Relaxed surfaces of AgPt3Cu4O8 (P2/m)

Miller indices refer to the conventional cell with roughly a = 8.5 Å, b = 5.2 Å, c = 4.3 Å, beta = 91.3°. A slab's termination, or an adsorbate's site, needn't be the most stable one. Unless it was free, the lattice is the bulk crystal's, which may come from another functional.

A (21-1) slab (4 Ag, 16 Cu, 32 O and 12 Pt atoms, net moment 3.4 μB), relaxed in r2SCAN:
64
Lattice="6.7601 0 0 1.5258 10.7093 0 0 0 24.0227" pbc="T T F"
O 5.837 2.867 7.316
O 4.426 5.456 7.513
O 3.14 8.211 7.468
O 0.216 0.084 7.585
Ag 4.071 1.975 7.922
Pt 0.651 1.977 8.027
Cu 6.118 4.639 7.98
Cu 2.842 4.746 8.059
Pt 4.81 7.322 8.086
Pt 1.509 7.385 8.11
Cu 3.419 9.986 8.158
Cu 6.981 9.973 8.161
O 1.143 3.915 8.375
O 5.232 9.254 8.639
O 6.53 6.438 8.708
O 2.295 1.083 8.76
O 3.13 4.871 9.988
O 1.724 7.428 10.089
O 7.176 10.231 10.11
O 4.312 2.068 10.261
Ag 1.312 3.938 10.606
Cu 3.485 6.646 10.634
Cu 6.768 6.663 10.63
Cu 2.659 1.246 10.697
Pt 2.109 9.321 10.708
Pt 5.484 9.327 10.682
Cu 5.978 1.289 10.827
Pt 4.715 3.951 10.757
O 5.146 5.846 11.232
O 0.962 0.493 11.335
O 3.804 8.429 11.355
O 6.33 3.051 11.512
O 7.175 6.854 12.51
O 2.941 1.476 12.668
O 5.783 9.412 12.687
O 1.599 4.059 12.791
Cu 7.527 8.616 13.196
Pt 1.261 0.578 13.341
Pt 4.636 0.584 13.315
Pt 2.03 5.954 13.266
Cu 4.087 8.658 13.326
Cu 6.737 3.242 13.393
Cu 3.26 3.259 13.388
Ag 5.434 5.967 13.417
O 2.433 7.836 13.761
O 5.021 2.477 13.934
O 7.855 10.383 13.913
O 3.615 5.034 14.035
O 6.975 3.467 15.315
O 4.45 8.821 15.263
O 1.513 0.651 15.384
O 5.602 5.99 15.647
Pt 5.236 2.52 15.912
Pt 1.935 2.583 15.937
Cu 4.852 10.628 15.864
Cu 8.05 10.641 15.862
Cu 3.904 5.159 15.964
Cu 7.387 5.266 16.043
Pt 6.094 7.928 15.995
Ag 2.674 7.929 16.1
O 6.529 9.821 16.437
O 2.319 4.449 16.51
O 3.605 1.693 16.555
O 7.668 7.038 16.707

A (21-1) slab with H2O added as an adsorbate (4 Ag, 16 Cu, 2 H, 33 O and 12 Pt atoms, net moment 3.4 μB), relaxed in r2SCAN with the first 32 atoms held:
67
Lattice="6.7601 0 0 1.5258 10.7093 0 0 0 24.0227" pbc="T T F"
O 5.837 2.867 6.066
O 3.14 8.211 6.218
O 0.216 0.084 6.335
O 4.426 5.456 6.263
Ag 4.071 1.975 6.672
Cu 6.118 4.639 6.73
Pt 0.651 1.977 6.777
Cu 2.842 4.746 6.809
Pt 4.81 7.322 6.836
Pt 1.509 7.385 6.86
Cu 3.419 9.986 6.908
Cu 6.981 9.973 6.911
O 1.143 3.915 7.125
O 5.232 9.254 7.389
O 2.295 1.083 7.51
O 6.53 6.438 7.458
O 3.13 4.871 8.738
O 1.724 7.428 8.839
O 7.176 10.231 8.86
O 4.312 2.068 9.011
Cu 2.659 1.246 9.447
Ag 1.312 3.938 9.356
Cu 3.485 6.646 9.384
Cu 6.768 6.663 9.38
Pt 5.484 9.327 9.432
Pt 4.715 3.951 9.507
Pt 2.109 9.321 9.458
Cu 5.978 1.289 9.577
O 5.146 5.846 9.982
O 0.962 0.493 10.085
O 3.804 8.429 10.105
O 6.33 3.051 10.262
O 7.175 6.856 11.261
O 2.943 1.481 11.414
O 5.786 9.411 11.434
O 1.597 4.06 11.543
Cu 7.53 8.621 11.942
Pt 2.029 5.957 12.018
Pt 1.263 0.585 12.086
Pt 4.634 0.59 12.065
Cu 6.72 3.245 12.147
Cu 3.263 3.263 12.145
Cu 4.092 8.661 12.075
Ag 5.433 5.971 12.165
O 2.435 7.84 12.511
O 5.002 2.483 12.726
O 7.855 10.39 12.656
O 3.614 5.041 12.789
O 4.465 8.832 14.01
O 1.528 0.664 14.126
O 7.003 3.499 14.059
O 5.617 6.012 14.396
Cu 4.878 10.641 14.586
Cu 8.077 10.63 14.598
Pt 1.956 2.597 14.685
Pt 5.296 2.566 14.694
Cu 3.913 5.192 14.711
Cu 7.413 5.294 14.79
Pt 6.11 7.944 14.756
Ag 2.688 7.949 14.851
O 6.554 9.836 15.205
O 3.621 1.684 15.319
O 2.337 4.464 15.273
O 7.687 7.057 15.478
O 5.511 2.652 16.781
H 4.709 2.117 16.96
H 6.279 2.129 17.05

A (21-1) slab with NH3 added as an adsorbate (4 Ag, 16 Cu, 3 H, 1 N, 32 O and 12 Pt atoms, net moment 3.3 μB), relaxed in r2SCAN with the first 32 atoms held:
68
Lattice="6.7601 0 0 1.5258 10.7093 0 0 0 24.0227" pbc="T T F"
O 5.837 2.867 6.066
O 3.14 8.211 6.218
O 0.216 0.084 6.335
O 4.426 5.456 6.263
Ag 4.071 1.975 6.672
Cu 6.118 4.639 6.73
Pt 0.651 1.977 6.777
Cu 2.842 4.746 6.809
Pt 4.81 7.322 6.836
Pt 1.509 7.385 6.86
Cu 3.419 9.986 6.908
Cu 6.981 9.973 6.911
O 1.143 3.915 7.125
O 5.232 9.254 7.389
O 2.295 1.083 7.51
O 6.53 6.438 7.458
O 3.13 4.871 8.738
O 1.724 7.428 8.839
O 7.176 10.231 8.86
O 4.312 2.068 9.011
Cu 2.659 1.246 9.447
Ag 1.312 3.938 9.356
Cu 3.485 6.646 9.384
Cu 6.768 6.663 9.38
Pt 5.484 9.327 9.432
Pt 4.715 3.951 9.507
Pt 2.109 9.321 9.458
Cu 5.978 1.289 9.577
O 5.146 5.846 9.982
O 0.962 0.493 10.085
O 3.804 8.429 10.105
O 6.33 3.051 10.262
O 7.176 6.858 11.262
O 2.943 1.482 11.409
O 5.79 9.411 11.433
O 1.594 4.06 11.545
Cu 7.533 8.624 11.943
Pt 2.028 5.957 12.019
Pt 1.266 0.588 12.085
Pt 4.634 0.593 12.063
Cu 3.266 3.263 12.14
Cu 4.097 8.661 12.075
Cu 6.712 3.243 12.153
Ag 5.437 5.975 12.166
O 2.438 7.841 12.511
O 4.989 2.486 12.729
O 7.857 10.395 12.657
O 3.615 5.043 12.784
O 4.475 8.834 14.009
O 1.539 0.672 14.122
O 7.022 3.503 14.064
O 5.634 6.013 14.402
Cu 4.896 10.648 14.573
Cu 8.087 10.637 14.596
Pt 1.983 2.601 14.677
Pt 5.322 2.575 14.723
Cu 3.928 5.199 14.703
Cu 7.441 5.306 14.769
Pt 6.124 7.948 14.758
Ag 2.702 7.952 14.851
O 6.567 9.838 15.205
O 3.638 1.683 15.305
O 2.359 4.468 15.28
O 7.704 7.057 15.488
N 5.755 2.666 16.723
H 6.751 2.529 16.879
H 5.487 3.558 17.128
H 5.222 1.931 17.181
